Relaxed structures from a DFT study of the aqueous cleavage of the Si-Si bond of Si(OH)3-SiH3 (a cluster model of silicon) by water; 6 further explicit waters

They can include metastable forms and fragments. Learned potentials proposed many of the starting structures.

The reactants' complex (20 H, 10 O and 2 Si atoms, singlet), relaxed in B3LYP-D4 in a continuum of water:
32
pbc="F F F"
O 0.354 1.534 -0.977
Si 0.428 -0.005 -1.576
O -1.029 -0.532 -2.109
O 0.938 -1.031 -0.385
Si 1.926 -0.001 -3.372
O -0.422 -3.285 0.365
O -3.024 -0.284 -0.293
O 2.47 2.447 0.565
O 1.979 0.092 1.818
O -0.668 0.433 2.711
O -1.768 1.953 0.605
O -2.186 -1.712 1.808
H -0.423 1.775 -0.4
H -1.804 -0.502 -1.488
H 1.381 -0.657 0.425
H 1.445 0.872 -4.476
H 2.106 -1.378 -3.905
H 3.251 0.501 -2.921
H 0.185 -3.845 0.873
H 0.125 -2.52 0.064
H -2.812 -0.872 0.489
H -3.954 -0.437 -0.515
H 3.281 2.494 0.037
H 1.759 2.213 -0.077
H 2.715 -0.313 2.301
H 2.31 0.959 1.468
H 0.273 0.308 2.462
H -1.019 1.07 2.053
H -2.404 1.272 0.271
H -2.245 2.797 0.616
H -1.562 -2.34 1.372
H -1.61 -1.007 2.191

The products' complex (20 H, 10 O and 2 Si atoms, singlet), relaxed in B3LYP-D4 in a continuum of water:
32
pbc="F F F"
O 0.859 0.113 -2.054
Si 0.617 -1.39 -1.473
O 1.204 -2.455 -2.574
O 1.338 -1.55 -0.003
Si -2.186 1.602 -2.77
O -0.091 -2.084 2.268
O -0.943 -1.84 -1.34
O 0.881 2.124 -0.273
O -0.955 1.56 1.591
O -2.138 -0.907 0.912
O 0.952 0.337 3.239
O 2.686 0.544 1.01
H 0.84 0.889 -1.435
H 2.1 -2.308 -2.913
H 3.636 0.688 0.88
H -2.197 1.202 -1.346
H -3.461 2.298 -3.087
H -2.064 0.406 -3.637
H -0.021 -2.991 2.599
H 0.462 -2.044 1.449
H 0.137 1.996 0.381
H -1.458 -1.495 -0.568
H -1.059 2.529 -3.029
H 0.85 3.049 -0.559
H -0.324 1.194 2.256
H -1.469 0.774 1.302
H -3.058 -1.135 1.117
H -1.577 -1.425 1.539
H 0.611 -0.567 3.068
H 1.682 0.434 2.591
H 1.927 -0.82 0.329
H 2.222 1.271 0.529

An intermediate (20 H, 10 O and 2 Si atoms, singlet), relaxed in B3LYP-D4 in a continuum of water:
32
pbc="F F F"
O 0.391 2.478 0.772
Si 1.002 1.227 -0.348
O 1.112 0.114 0.937
O 1.526 -0.085 -1.469
Si 2.916 2.47 -0.974
O -1.931 -0.936 -1.452
O 0.385 -2.475 -1.65
O -1.126 -0.192 2.454
O -0.371 -3.639 0.676
O -2.047 2.31 1.866
O -2.226 -1.854 0.919
O -0.462 1.358 -1.215
H -1.23 -1.57 -1.723
H 1.435 -0.759 0.668
H 1.533 0.191 -2.397
H 4.174 1.745 -0.617
H 3.044 3.834 -0.38
H 2.972 2.657 -2.457
H -2.116 2.952 2.589
H -2.175 -1.435 -0.026
H 0.876 -1.602 -1.57
H 0.798 -2.954 -2.383
H -1.568 0.689 2.36
H -0.263 -0.072 1.979
H -0.014 -3.312 -0.192
H -0.666 -4.548 0.513
H 1.02 2.733 1.462
H -1.143 2.457 1.466
H -1.556 -2.625 0.885
H -1.812 -1.15 1.58
H -1.445 -0.074 -1.386
H -1.036 2.066 -0.888

An intermediate (20 H, 10 O and 2 Si atoms, singlet), relaxed in B3LYP-D4 in a continuum of water:
32
pbc="F F F"
O 0.085 2.549 0.406
Si 0.718 1.301 1.348
O 2.015 2.198 2.058
O 1.776 0.242 0.576
Si -0.428 0.695 3.313
O 1.128 -1.358 -3.034
O 1.544 -2.243 -0.456
O -2.722 -1.982 -1.403
O -1.008 0.145 -2.197
O -0.654 2.851 -2.241
O -0.735 0.226 0.442
O -0.886 -2.454 0.73
H 0.572 3.377 0.54
H 1.772 2.837 2.743
H 2.705 0.436 0.778
H 0.264 1.162 4.546
H -0.579 -0.783 3.42
H -1.801 1.274 3.33
H 0.841 -2.085 -3.606
H 1.325 -1.778 -2.162
H 1.681 -1.347 -0.05
H 2.337 -2.758 -0.24
H -2.178 -2.253 -0.637
H -2.249 -1.199 -1.75
H -0.909 1.103 -2.41
H -0.226 -0.326 -2.577
H -0.434 2.772 -1.283
H -1.477 3.362 -2.271
H -0.794 -0.74 0.671
H -0.798 0.245 -0.562
H 0.023 -2.601 0.371
H -0.907 -2.867 1.606

An intermediate (20 H, 10 O and 2 Si atoms, singlet), relaxed in B3LYP-D4 in a continuum of water:
32
pbc="F F F"
O 0.502 -0.294 -2.692
Si 1.032 -1.242 -1.472
O 1.946 -2.465 -2.05
O 1.933 -0.361 -0.42
Si -1.622 2.292 -2.249
O 2.507 -1.186 2.145
O -0.202 -2.017 -0.724
O 0.054 -2.361 2.048
O -1.464 -0.347 2.193
O -2.473 -0.579 -0.228
O -0.005 1.743 2.313
O 1.026 2.145 -0.179
H 0.014 0.548 -2.474
H 2.832 -2.266 -2.386
H 1.605 2.905 -0.356
H -2.89 1.638 -1.692
H -1.985 3.723 -1.888
H -2.053 2.314 -3.706
H 3.281 -1.77 2.152
H 2.409 -0.895 1.207
H 0.002 -2.458 1.071
H -1.057 -1.53 -0.621
H 0.973 -2.017 2.198
H -0.831 -1.182 2.198
H -0.868 0.496 2.237
H -1.912 -0.359 1.29
H -2.557 0.239 -0.764
H -3.336 -1.02 -0.284
H 0.748 1.593 2.906
H 0.393 1.934 1.425
H 1.689 0.599 -0.317
H 0.31 2.181 -0.879
